Computed properties of Fr2CsHF2 (C2/m)

This crystal was modelled from Fr3HF2 (P-3m1; itself a constructed crystal) by replacing 33.3% of the Fr by Cs in an ordered pattern.

The geometry is from r2SCAN (500 eV cutoff) under symmetry constraints. Single-point runs followed with the hybrid HSE06. Values from PBEsol follow a separate relaxation.

Computing times, on virtual CPUs of a shared AMD EPYC server
Method | k-points | One run
r2SCAN | 6×6×6 | 1.9 min on 2 CPUs
PBEsol | 6×6×6 | 2 min on 1 CPU
r2SCAN+D3(BJ)-ATM | 6×6×6 | 1.7 min on 2 CPUs
HSE06 | 3×3×3 | 1.9 min on 2 CPUs
One run is the wall time to compute the 12-atom cell from scratch, at fixed geometry with those k-points, plus any analysis of its bands, orbitals and charges, which differs between methods.

Band gap (eV): r2SCAN gives 3.17, HSE06 gives 3.74, PBEsol gives 2.61
Formation energy (eV/atom): r2SCAN gives −1.935, PBEsol gives −1.770
Volume per atom (Å³): r2SCAN gives 30.07, PBEsol gives 28.89
Mean static permittivity: r2SCAN gives 9.4, PBEsol gives 10.8
Bulk modulus (GPa): PBEsol gives 18
Harmonic-mean electron mass (m_e): r2SCAN gives 0.416, PBEsol gives 0.391
Harmonic-mean hole mass (m_e): r2SCAN gives 8.35, PBEsol gives 7.16
Mean electronic permittivity: r2SCAN gives 2.60, PBEsol gives 2.85
Shear modulus (GPa): PBEsol gives 9

In r2SCAN the gap is indirect; the valence edge is mainly H s; the conduction edge is mainly Fr s.

At 0 K, r2SCAN finds no imaginary vibration at the zone centre.

The crystal is monoclinic, C2/m (No. 12), with a = 22.930 Å, b = 4.389 Å, c = 7.600 Å, β = 109.4°. Its sites are H 2a (0, 0, 0), 2d (0, 1/2, 1/2); F 4i (0.8330, 0, 0.159), 4i (0.6695, 0, 0.329); Fr 4i (0.2509, 0, 0.249), 4i (0.0885, 0, 0.421); Cs 4i (0.4109, 0, 0.077). Cs has 3 F at 3.02 and 3 H at 3.18 to 3.19 Å.